Relaxed structures: Cu4Al with Ni on 3 of 16 Cu sites and In on 1 of 4 Al sites

The cell and atoms relaxed within their starting symmetry. The learned potential PET-MAD chose the sites of any additives.

The crystal (Al3Cu13InNi3), relaxed in r2SCAN:
20
Lattice="6.28 0.0068 0.0196 0.0068 6.2752 0.0199 0.0196 0.0199 6.292" pbc="T T T"
Cu 5.391 4.357 0.318
In 0.382 0.356 0.373
Cu 1.271 2.918 0.795
Cu 2.904 0.769 1.271
Cu 5.031 2.01 1.263
Cu 3.434 3.931 1.918
Ni 1.246 5.045 2.044
Cu 5.025 6.006 2.486
Al 5.904 3.576 2.798
Cu 0.795 1.279 2.918
Cu 3.927 1.91 3.458
Al 2.759 5.888 3.572
Cu 1.907 3.435 3.936
Ni 4.331 4.329 4.347
Cu 0.314 5.424 4.387
Cu 6.026 2.45 5.036
Ni 2.028 1.234 5.053
Cu 4.38 0.315 5.413
Al 3.531 2.764 5.882
Cu 2.477 5.023 6.044
